Relaxed structures from a DFT study of these cases:
- bis(ethylbenzene)molybdenum adsorbed on a full inhibitor layer of acetylacetone (enol) (bound by Hacac → C5H7O2* + ½ H2; 3.4 per nm²) on bare TiN(100)
- the reaction [C5H7O2]* + Mo(PhEt)2 → [C5H7O2]Mo(PhEt)* + PhEt (Mo(PhEt)2 = bis(ethylbenzene)molybdenum) at a full inhibitor layer of acetylacetone (enol) (bound by Hacac → C5H7O2* + ½ H2; 3.4 per nm²) on bare TiN(100)
- the reaction Mo(PhEt)2 → Mo(PhEt)* + PhEt* (Mo(PhEt)2 = bis(ethylbenzene)molybdenum) at a full inhibitor layer of acetylacetone (enol) (bound by Hacac → C5H7O2* + ½ H2; 3.4 per nm²) on bare TiN(100)
- bis(ethylbenzene)molybdenum adsorbed on a full inhibitor layer of acetylacetone (enol) (bound by Hacac → C5H7O2* + ½ H2; 3.4 per nm²), less one molecule per cell, on bare TiN(100)
- the reaction Mo(PhEt)2 → C16H19Mo* + H* (by C-H scission, on the surface's metal atoms; Mo(PhEt)2 = bis(ethylbenzene)molybdenum) at a full inhibitor layer of acetylacetone (enol) (bound by Hacac → C5H7O2* + ½ H2; 3.4 per nm²), less one molecule per cell, on bare TiN(100)
- the reaction [C5H7O2]* + Mo(PhEt)2 → [C5H7O2]Mo(PhEt)* + PhEt (Mo(PhEt)2 = bis(ethylbenzene)molybdenum) at a full inhibitor layer of acetylacetone (enol) (bound by Hacac → C5H7O2* + ½ H2; 3.4 per nm²), less one molecule per cell, on bare TiN(100)
- the reaction Mo(PhEt)2 → Mo(PhEt)* + PhEt* (Mo(PhEt)2 = bis(ethylbenzene)molybdenum) at a full inhibitor layer of acetylacetone (enol) (bound by Hacac → C5H7O2* + ½ H2; 3.4 per nm²), less one molecule per cell, on bare TiN(100)

They can include metastable forms and reference structures, such as a clean host or a free molecule. Learned potentials proposed many of the starting structures, and made any amorphous part.

A slab (C25H35N80O10Ti80), relaxed in r2SCAN+rVV10 with the first 80 atoms held:
230
Lattice="13.3585 0 0 0 13.3585 0 0 0 25" pbc="T T F"
N 0 0 6
N 6.679 0 6
Ti 4.676 0.668 6
Ti 11.355 0.668 6
N 2.672 1.336 6
N 9.351 1.336 6
Ti 0.668 2.004 6
Ti 7.347 2.004 6
N 5.343 2.672 6
N 12.023 2.672 6
Ti 3.34 3.34 6
Ti 10.019 3.34 6
N 1.336 4.008 6
N 8.015 4.008 6
Ti 6.011 4.676 6
Ti 12.691 4.676 6
N 4.008 5.343 6
N 10.687 5.343 6
Ti 2.004 6.011 6
Ti 8.683 6.011 6
N 0 6.679 6
N 6.679 6.679 6
Ti 4.676 7.347 6
Ti 11.355 7.347 6
N 2.672 8.015 6
N 9.351 8.015 6
Ti 0.668 8.683 6
Ti 7.347 8.683 6
N 5.343 9.351 6
N 12.023 9.351 6
Ti 3.34 10.019 6
Ti 10.019 10.019 6
N 1.336 10.687 6
N 8.015 10.687 6
Ti 6.011 11.355 6
Ti 12.691 11.355 6
N 4.008 12.023 6
N 10.687 12.023 6
Ti 2.004 12.691 6
Ti 8.683 12.691 6
Ti 0 0 8.112
Ti 6.679 0 8.112
N 4.676 0.668 8.112
N 11.355 0.668 8.112
Ti 2.672 1.336 8.112
Ti 9.351 1.336 8.112
N 0.668 2.004 8.112
N 7.347 2.004 8.112
Ti 5.343 2.672 8.112
Ti 12.023 2.672 8.112
N 3.34 3.34 8.112
N 10.019 3.34 8.112
Ti 1.336 4.008 8.112
Ti 8.015 4.008 8.112
N 6.011 4.676 8.112
N 12.691 4.676 8.112
Ti 4.008 5.343 8.112
Ti 10.687 5.343 8.112
N 2.004 6.011 8.112
N 8.683 6.011 8.112
Ti 0 6.679 8.112
Ti 6.679 6.679 8.112
N 4.676 7.347 8.112
N 11.355 7.347 8.112
Ti 2.672 8.015 8.112
Ti 9.351 8.015 8.112
N 0.668 8.683 8.112
N 7.347 8.683 8.112
Ti 5.343 9.351 8.112
Ti 12.023 9.351 8.112
N 3.34 10.019 8.112
N 10.019 10.019 8.112
Ti 1.336 10.687 8.112
Ti 8.015 10.687 8.112
N 6.011 11.355 8.112
N 12.691 11.355 8.112
Ti 4.008 12.023 8.112
Ti 10.687 12.023 8.112
N 2.004 12.691 8.112
N 8.683 12.691 8.112
N 0.001 0.001 10.242
N 6.678 0.005 10.243
Ti 4.64 0.662 10.223
Ti 11.32 0.652 10.225
Ti 0.7 2.004 10.229
Ti 7.377 2.01 10.232
N 5.342 2.675 10.24
N 12.022 2.669 10.236
Ti 3.31 3.335 10.236
Ti 9.989 3.331 10.23
Ti 6.042 4.693 10.224
Ti 12.723 4.682 10.215
N 4.006 5.341 10.247
N 10.687 5.338 10.24
Ti 1.98 6.023 10.231
Ti 8.655 5.999 10.215
Ti 11.378 7.341 10.222
Ti 4.672 7.35 10.233
N 9.359 8.014 10.234
Ti 0.693 8.675 10.228
Ti 7.342 8.656 10.206
N 12.03 9.35 10.237
N 5.34 9.352 10.238
Ti 3.321 10.03 10.228
Ti 10.027 10.047 10.209
N 8.01 10.689 10.236
Ti 12.697 11.349 10.23
Ti 5.989 11.362 10.223
Ti 2.031 12.682 10.23
Ti 8.713 12.707 10.22
N 2.672 1.334 10.27
N 9.351 1.338 10.268
N 1.336 4.01 10.264
N 8.012 4.006 10.26
N -0.001 6.684 10.26
N 6.672 6.682 10.258
N 2.678 8.015 10.268
N 1.333 10.687 10.265
N 4.011 12.019 10.263
N 10.695 12.021 10.259
Ti 5.338 2.675 12.213
Ti 12.012 2.67 12.207
Ti 10.683 5.348 12.219
Ti 4.006 5.357 12.229
Ti 9.35 8.017 12.208
Ti 5.353 9.346 12.223
Ti 12.02 9.352 12.221
Ti 8.021 10.683 12.21
Ti 13.355 13.347 12.219
Ti 6.68 13.353 12.218
N 4.699 0.676 12.327
N 11.378 0.67 12.332
N 0.65 1.996 12.335
N 7.328 1.996 12.342
N 5.986 4.675 12.321
N 12.663 4.671 12.297
N 2.016 6.006 12.323
N 8.707 6.024 12.321
N 4.68 7.346 12.342
N 11.332 7.352 12.347
N 0.656 8.683 12.302
N 7.361 8.703 12.332
N 3.358 10.012 12.301
N 10.013 9.995 12.339
N 12.689 11.352 12.331
N 1.989 12.695 12.309
N 8.662 12.68 12.326
Ti 2.671 1.327 12.432
Ti 9.357 1.328 12.43
N 3.352 3.354 12.367
N 10.036 3.353 12.356
Ti 1.337 3.998 12.388
Ti 8.022 4.003 12.392
Ti 0.011 6.677 12.392
Ti 6.702 6.679 12.403
Ti 2.681 8.025 12.432
Ti 1.343 10.683 12.426
N 6.039 11.345 12.353
Ti 4.007 12.022 12.414
Ti 10.684 12.022 12.416
O 2.761 1.267 14.422
O 9.474 1.29 14.422
O 0.999 4.108 14.403
O 7.758 4.158 14.375
O 13.236 6.719 14.402
O 6.756 6.818 14.414
O 2.626 8.077 14.388
O 1.336 10.641 14.373
O 4.031 12.036 14.371
O 10.612 11.981 14.379
H 12.087 2.125 14.817
H 5.456 2.397 14.842
H 0.445 1.764 15.096
C 13.337 3.862 15.116
H 7.101 1.868 15.203
C 6.823 3.999 15.22
C 12.529 6.215 15.33
C 12.984 2.418 15.385
H 11.024 7.714 15.369
C 6.339 2.598 15.469
C 6.33 6.413 15.539
C 3.222 1.252 15.607
C 2.182 8.065 15.579
C 1.245 10.395 15.614
C 10.428 12.098 15.629
C 4.23 12.309 15.591
C 9.729 1.148 15.657
C 12.507 4.855 15.663
H 1.894 5.976 15.74
H 3.235 3.378 15.814
H 9.641 3.268 15.913
C 6.23 5.064 15.912
H 5.802 10.908 15.914
H 5.128 8.112 16.002
H 13.223 11.984 15.981
C 11.661 7.183 16.083
H 11.51 10.322 16.132
C 3.89 0.169 16.196
C 1.584 9.169 16.207
H 9.763 10.16 16.192
C 2.36 6.773 16.325
C 10.096 13.297 16.269
H 12.716 2.264 16.433
C 3.008 2.5 16.424
H 11.771 4.536 16.391
H 3.422 6.529 16.396
H 4.209 10.353 16.416
C 10.593 10.835 16.429
C 4.875 11.221 16.403
C 9.58 2.372 16.529
H 5.999 2.454 16.495
C 5.894 7.498 16.484
H 12.306 7.934 16.547
C 0.737 11.532 16.459
H 1.51 12.305 16.506
H 1.956 2.587 16.707
H 6.749 8.152 16.678
H 5.644 4.829 16.792
H 11.045 6.704 16.842
H 8.603 2.371 17.02
H 4.17 0.285 17.235
H 10.337 2.393 17.314
H 3.611 2.505 17.331
H 1.927 6.8 17.324
H 1.366 9.065 17.263
H 5.519 7.114 17.431
H 5.087 11.525 17.427
H 10.125 13.296 17.352
H 10.6 11.013 17.504
H 0.485 11.223 17.473

A slab (C41H55MoN80O10Ti80, net moment 0.9 μB), relaxed in r2SCAN+rVV10 with the first 80 atoms held:
267
Lattice="13.3585 0 0 0 13.3585 0 0 0 30" pbc="T T F"
N 0 0 6
N 6.679 0 6
Ti 4.676 0.668 6
Ti 11.355 0.668 6
N 2.672 1.336 6
N 9.351 1.336 6
Ti 0.668 2.004 6
Ti 7.347 2.004 6
N 5.343 2.672 6
N 12.023 2.672 6
Ti 3.34 3.34 6
Ti 10.019 3.34 6
N 1.336 4.008 6
N 8.015 4.008 6
Ti 6.011 4.676 6
Ti 12.691 4.676 6
N 4.008 5.343 6
N 10.687 5.343 6
Ti 2.004 6.011 6
Ti 8.683 6.011 6
N 0 6.679 6
N 6.679 6.679 6
Ti 4.676 7.347 6
Ti 11.355 7.347 6
N 2.672 8.015 6
N 9.351 8.015 6
Ti 0.668 8.683 6
Ti 7.347 8.683 6
N 5.343 9.351 6
N 12.023 9.351 6
Ti 3.34 10.019 6
Ti 10.019 10.019 6
N 1.336 10.687 6
N 8.015 10.687 6
Ti 6.011 11.355 6
Ti 12.691 11.355 6
N 4.008 12.023 6
N 10.687 12.023 6
Ti 2.004 12.691 6
Ti 8.683 12.691 6
Ti 0 0 8.112
Ti 6.679 0 8.112
N 4.676 0.668 8.112
N 11.355 0.668 8.112
Ti 2.672 1.336 8.112
Ti 9.351 1.336 8.112
N 0.668 2.004 8.112
N 7.347 2.004 8.112
Ti 5.343 2.672 8.112
Ti 12.023 2.672 8.112
N 3.34 3.34 8.112
N 10.019 3.34 8.112
Ti 1.336 4.008 8.112
Ti 8.015 4.008 8.112
N 6.011 4.676 8.112
N 12.691 4.676 8.112
Ti 4.008 5.343 8.112
Ti 10.687 5.343 8.112
N 2.004 6.011 8.112
N 8.683 6.011 8.112
Ti 0 6.679 8.112
Ti 6.679 6.679 8.112
N 4.676 7.347 8.112
N 11.355 7.347 8.112
Ti 2.672 8.015 8.112
Ti 9.351 8.015 8.112
N 0.668 8.683 8.112
N 7.347 8.683 8.112
Ti 5.343 9.351 8.112
Ti 12.023 9.351 8.112
N 3.34 10.019 8.112
N 10.019 10.019 8.112
Ti 1.336 10.687 8.112
Ti 8.015 10.687 8.112
N 6.011 11.355 8.112
N 12.691 11.355 8.112
Ti 4.008 12.023 8.112
Ti 10.687 12.023 8.112
N 2.004 12.691 8.112
N 8.683 12.691 8.112
N 6.679 0.004 10.248
N 13.356 0.002 10.24
Ti 4.641 0.659 10.222
Ti 11.314 0.654 10.222
Ti 0.702 2.003 10.228
Ti 7.384 2.006 10.236
N 5.344 2.671 10.239
N 12.022 2.669 10.235
Ti 3.311 3.336 10.233
Ti 9.989 3.337 10.229
Ti 6.042 4.686 10.221
Ti 12.722 4.683 10.215
N 4.007 5.342 10.246
N 10.687 5.341 10.239
Ti 1.979 6.024 10.231
Ti 8.651 6 10.218
Ti 4.677 7.349 10.236
Ti 11.378 7.343 10.224
N 9.358 8.016 10.239
Ti 0.697 8.672 10.226
Ti 7.352 8.69 10.214
N 5.339 9.352 10.241
N 12.023 9.351 10.239
Ti 3.322 10.033 10.227
Ti 9.991 10.058 10.215
N 8.01 10.689 10.232
Ti 6.028 11.348 10.23
Ti 12.699 11.346 10.228
Ti 2.026 12.684 10.226
Ti 8.7 12.674 10.234
N 2.673 1.334 10.269
N 9.349 1.331 10.272
N 1.336 4.011 10.263
N 8.012 4.005 10.26
N 6.673 6.687 10.259
N 13.357 6.685 10.26
N 2.681 8.015 10.269
N 1.334 10.687 10.263
N 4.017 12.018 10.259
N 10.693 12.021 10.261
Ti 5.338 2.672 12.212
Ti 12.013 2.67 12.206
Ti 10.682 5.349 12.219
Ti 4.007 5.357 12.228
Ti 9.35 8.022 12.216
Ti 5.351 9.346 12.23
Ti 12.024 9.349 12.218
Ti 6.682 13.35 12.228
Ti 13.357 13.35 12.215
N 4.7 0.677 12.321
N 11.379 0.674 12.321
N 0.65 1.996 12.334
N 7.329 1.993 12.346
N 5.986 4.674 12.316
N 12.663 4.672 12.295
N 2.016 6.006 12.322
N 8.707 6.023 12.322
N 4.679 7.346 12.345
N 11.332 7.353 12.349
N 0.655 8.683 12.301
N 7.356 8.691 12.309
N 3.356 10.012 12.297
N 10.022 9.995 12.333
N 6.023 11.35 12.329
N 12.692 11.35 12.321
N 1.988 12.696 12.301
N 8.668 12.683 12.321
Ti 2.673 1.332 12.436
Ti 9.362 1.333 12.442
N 3.352 3.354 12.363
N 10.035 3.352 12.354
Ti 1.337 3.998 12.387
Ti 8.02 4.002 12.395
Ti 0.008 6.677 12.393
Ti 6.699 6.674 12.405
Ti 2.681 8.023 12.434
Ti 1.344 10.683 12.421
Ti 4.004 12.025 12.407
Ti 10.691 12.019 12.416
Ti 8.007 10.678 12.454
H 7.945 10.637 14.228
O 4.001 12.058 14.336
O 2.77 1.283 14.418
O 9.491 1.29 14.422
O 1.003 4.107 14.401
O 7.752 4.141 14.377
O 13.231 6.712 14.399
O 6.757 6.787 14.395
O 2.618 8.078 14.394
O 1.332 10.638 14.368
O 10.69 12.018 14.354
H 12.086 2.119 14.823
H 5.472 2.381 14.885
H 0.448 1.758 15.086
C 13.339 3.856 15.109
C 6.833 3.993 15.241
H 7.117 1.863 15.252
C 12.514 6.205 15.319
H 10.989 7.685 15.336
C 12.989 2.413 15.38
C 6.352 2.594 15.511
C 6.351 6.411 15.536
C 3.187 1.224 15.62
C 2.134 8.05 15.571
C 1.182 10.373 15.6
C 10.456 12.083 15.598
C 4.101 12.249 15.583
C 9.739 1.122 15.658
C 12.5 4.845 15.651
H 1.936 5.947 15.713
H 9.616 3.24 15.939
H 3.219 3.348 15.864
C 6.256 5.068 15.932
H 13.201 12.003 15.926
H 5.105 8.076 16.005
H 5.594 10.805 16.012
C 11.626 7.164 16.057
H 9.787 10.139 16.052
H 11.537 10.304 16.07
C 3.779 0.102 16.212
C 1.492 9.135 16.185
H 3.934 10.234 16.196
C 2.328 6.765 16.323
C 10.094 13.264 16.256
H 12.734 2.261 16.431
H 11.761 4.52 16.373
C 10.607 10.799 16.36
C 4.6 11.083 16.376
C 0.66 11.498 16.446
C 9.607 2.336 16.547
C 2.987 2.461 16.457
H 6.012 2.461 16.539
H 3.395 6.575 16.462
C 5.93 7.519 16.459
H 12.254 7.927 16.526
H 6.76 8.224 16.553
H 1.458 12.237 16.578
H 1.937 2.548 16.751
H 5.685 4.846 16.826
H 11.008 6.68 16.812
H 8.194 11.455 17.019
H 8.664 2.313 17.102
H 1.24 9.019 17.232
H 4.006 0.17 17.268
H 10.409 2.361 17.288
H 1.835 6.77 17.295
H 10.101 13.233 17.34
H 7.402 0.42 17.359
H 3.593 2.44 17.362
H 5.636 7.163 17.446
H 10.579 10.95 17.439
H 0.323 11.169 17.428
H 4.65 11.29 17.442
H 12.468 0.376 17.737
C 7.528 11.678 17.838
C 7.038 12.996 18.012
H 7.432 9.631 18.582
C 7.057 10.64 18.706
C 12.54 0.355 18.833
H 4.396 8.933 18.97
H 0.25 0.352 19.073
C 6.171 13.308 19.083
H 12.128 1.297 19.206
H 5.857 0.971 19.255
H 12.344 11.568 19.327
C 11.85 12.531 19.43
H 9.941 1.241 19.655
C 6.138 10.906 19.744
C 4.253 9.289 19.993
H 3.511 10.09 19.961
C 5.764 12.266 19.988
Mo 7.969 12.273 19.973
C 10.663 12.545 20.079
C 9.769 0.344 20.238
H 10.376 10.367 20.265
H 3.845 8.471 20.589
H 6.296 8.976 20.632
C 5.574 9.796 20.58
C 10.001 11.335 20.58
H 5.106 12.497 20.818
C 8.918 0.441 21.368
H 8.43 1.38 21.602
H 5.414 10.146 21.604
C 9.147 11.393 21.707
C 8.612 12.641 22.128
H 8.831 10.481 22.2
H 7.918 12.692 22.956

A slab (C41H55MoN80O10Ti80), relaxed in r2SCAN+rVV10 with the first 80 atoms held:
267
Lattice="13.3585 0 0 0 13.3585 0 0 0 30" pbc="T T F"
N 0 0 6
N 6.679 0 6
Ti 4.676 0.668 6
Ti 11.355 0.668 6
N 2.672 1.336 6
N 9.351 1.336 6
Ti 0.668 2.004 6
Ti 7.347 2.004 6
N 5.343 2.672 6
N 12.023 2.672 6
Ti 3.34 3.34 6
Ti 10.019 3.34 6
N 1.336 4.008 6
N 8.015 4.008 6
Ti 6.011 4.676 6
Ti 12.691 4.676 6
N 4.008 5.343 6
N 10.687 5.343 6
Ti 2.004 6.011 6
Ti 8.683 6.011 6
N 0 6.679 6
N 6.679 6.679 6
Ti 4.676 7.347 6
Ti 11.355 7.347 6
N 2.672 8.015 6
N 9.351 8.015 6
Ti 0.668 8.683 6
Ti 7.347 8.683 6
N 5.343 9.351 6
N 12.023 9.351 6
Ti 3.34 10.019 6
Ti 10.019 10.019 6
N 1.336 10.687 6
N 8.015 10.687 6
Ti 6.011 11.355 6
Ti 12.691 11.355 6
N 4.008 12.023 6
N 10.687 12.023 6
Ti 2.004 12.691 6
Ti 8.683 12.691 6
Ti 0 0 8.112
Ti 6.679 0 8.112
N 4.676 0.668 8.112
N 11.355 0.668 8.112
Ti 2.672 1.336 8.112
Ti 9.351 1.336 8.112
N 0.668 2.004 8.112
N 7.347 2.004 8.112
Ti 5.343 2.672 8.112
Ti 12.023 2.672 8.112
N 3.34 3.34 8.112
N 10.019 3.34 8.112
Ti 1.336 4.008 8.112
Ti 8.015 4.008 8.112
N 6.011 4.676 8.112
N 12.691 4.676 8.112
Ti 4.008 5.343 8.112
Ti 10.687 5.343 8.112
N 2.004 6.011 8.112
N 8.683 6.011 8.112
Ti 0 6.679 8.112
Ti 6.679 6.679 8.112
N 4.676 7.347 8.112
N 11.355 7.347 8.112
Ti 2.672 8.015 8.112
Ti 9.351 8.015 8.112
N 0.668 8.683 8.112
N 7.347 8.683 8.112
Ti 5.343 9.351 8.112
Ti 12.023 9.351 8.112
N 3.34 10.019 8.112
N 10.019 10.019 8.112
Ti 1.336 10.687 8.112
Ti 8.015 10.687 8.112
N 6.011 11.355 8.112
N 12.691 11.355 8.112
Ti 4.008 12.023 8.112
Ti 10.687 12.023 8.112
N 2.004 12.691 8.112
N 8.683 12.691 8.112
N 0.002 0.004 10.241
N 6.677 0.004 10.238
Ti 4.643 0.665 10.225
Ti 11.323 0.658 10.232
Ti 0.696 2.008 10.225
Ti 7.372 2.011 10.24
N 5.34 2.674 10.236
N 12.02 2.67 10.244
Ti 3.311 3.331 10.24
Ti 9.991 3.329 10.247
Ti 6.037 4.689 10.219
Ti 12.72 4.682 10.228
N 4.004 5.342 10.244
N 10.688 5.337 10.246
Ti 1.975 6.025 10.231
Ti 8.659 5.996 10.213
Ti 11.381 7.336 10.228
Ti 4.669 7.352 10.227
N 9.361 8.014 10.232
Ti 0.691 8.67 10.232
Ti 7.345 8.66 10.199
N 12.031 9.348 10.237
N 5.34 9.352 10.235
Ti 3.319 10.028 10.224
Ti 10.028 10.046 10.212
N 8.012 10.69 10.233
Ti 12.702 11.349 10.215
Ti 5.991 11.36 10.217
Ti 2.03 12.686 10.229
Ti 8.71 12.709 10.217
N 2.671 1.334 10.273
N 9.349 1.339 10.276
N 1.335 4.011 10.256
N 8.013 4.005 10.262
N 6.673 6.681 10.254
N 13.357 6.681 10.273
N 2.676 8.015 10.266
N 1.335 10.686 10.261
N 4.01 12.019 10.259
N 10.697 12.022 10.253
Ti 5.33 2.67 12.224
Ti 12.008 2.664 12.224
Ti 4.006 5.364 12.222
Ti 10.683 5.351 12.228
Ti 9.346 8.018 12.204
Ti 5.358 9.347 12.217
Ti 12.021 9.348 12.221
Ti 8.025 10.692 12.209
Ti 6.673 13.346 12.212
Ti 13.357 13.353 12.216
N 4.695 0.67 12.329
N 0.653 1.994 12.33
N 7.325 1.989 12.341
N 5.98 4.684 12.306
N 12.662 4.67 12.324
N 2.022 6.011 12.311
N 8.703 6.023 12.322
N 4.685 7.348 12.336
N 0.657 8.684 12.304
N 7.363 8.711 12.309
N 3.358 10.012 12.292
N 10.012 10 12.342
N 6.04 11.344 12.342
N 12.692 11.355 12.306
N 1.991 12.696 12.312
N 8.671 12.672 12.325
N 11.372 0.672 12.357
Ti 2.672 1.314 12.444
Ti 9.351 1.315 12.422
N 10.022 3.345 12.401
N 3.353 3.353 12.364
Ti 1.347 3.993 12.383
Ti 8.001 4.011 12.382
Ti 0.008 6.677 12.444
Ti 6.694 6.689 12.394
N 11.334 7.354 12.366
Ti 2.678 8.034 12.435
Ti 1.337 10.691 12.417
Ti 4.005 12.015 12.408
Ti 10.713 12.028 12.378
O 1.332 10.659 14.35
O 1.142 4.124 14.354
O 7.599 4.166 14.394
O 13.342 6.739 14.438
O 6.824 6.935 14.372
O 2.674 8.115 14.387
O 10.747 11.933 14.384
O 4.061 12.016 14.356
O 9.192 1.12 14.531
O 2.727 1.244 14.46
H 4.788 2.919 14.531
H 6.312 1.986 14.747
H 12.096 2.502 14.847
H 10.598 4.435 14.947
H 10.165 9.484 15.019
H 0.359 1.807 15.059
C 5.707 2.804 15.135
C 6.482 4.08 15.153
H 9.624 6.762 15.217
C 9.872 11.579 15.241
C 0.262 3.949 15.25
C 13.036 2.574 15.423
C 8.743 0.447 15.497
C 6.331 6.568 15.496
C 13.049 6.33 15.608
C 2.489 8.257 15.635
C 1.418 10.53 15.609
C 4.329 12.303 15.561
C 3.129 1.154 15.664
H 6.025 11.026 15.704
C 8.868 12.41 15.72
C 5.944 5.251 15.784
C 10.042 10.206 15.832
C 10.202 4.759 15.903
C 13.144 5.002 16.04
C 9.622 6.06 16.043
H 3.6 6.483 16.033
H 5.189 8.266 16.026
H 5.351 2.526 16.128
H 2.763 3.229 16.073
H 11.709 7.92 16.053
H 13.098 11.719 16.147
H 1.271 12.587 16.124
C 3.895 0.109 16.203
C 1.979 9.416 16.246
C 5.153 11.293 16.308
H 7.987 2.239 16.418
Mo 8.125 4.581 16.4
C 6.021 7.689 16.442
H 10.964 10.181 16.422
H 4.556 10.386 16.443
C 0.801 11.642 16.409
H 12.743 2.391 16.458
H 1.922 6.405 16.527
C 2.798 7.06 16.49
H 6.875 8.368 16.492
H 9.206 9.909 16.465
H 8.284 12.022 16.547
C 8.023 1.165 16.617
C 2.739 2.274 16.6
H 5.251 5.073 16.602
C 12.503 7.362 16.551
H 7.008 0.772 16.736
H 10.453 2.805 16.819
H 13.294 8.08 16.788
H 1.714 2.124 16.947
C 10.122 3.823 16.972
H 12.623 4.749 16.953
H 4.163 0.206 17.248
C 8.972 6.397 17.277
H 1.944 9.41 17.329
H 5.475 11.653 17.285
H 5.759 7.347 17.442
H 8.492 7.362 17.376
H 3.382 2.308 17.479
H 12.115 6.921 17.468
H 3.062 7.336 17.512
H 0.907 11.498 17.484
H 8.551 1.02 17.563
H 10.957 12.683 17.579
H 13.254 0.676 18.049
C 9.399 4.156 18.16
C 8.849 5.457 18.345
H 11.973 11.884 18.748
C 11.109 12.551 18.657
C 12.644 1.167 18.803
H 9.725 10.902 18.786
H 0.565 2.883 18.936
H 9.261 3.404 18.926
H 8.981 12.466 19.107
C 11.482 0.529 19.249
C 13.023 2.404 19.304
C 9.887 11.873 19.256
H 7.347 6.537 19.408
C 8.154 5.829 19.622
H 7.686 4.939 20.054
C 10.721 1.164 20.229
H 9.582 7.349 20.221
C 12.251 3.029 20.278
H 10.006 11.709 20.329
H 9.821 0.693 20.605
C 9.122 6.448 20.633
C 11.105 2.401 20.742
H 12.544 3.996 20.67
H 9.925 5.748 20.873
H 10.497 2.876 21.505
H 8.613 6.718 21.56
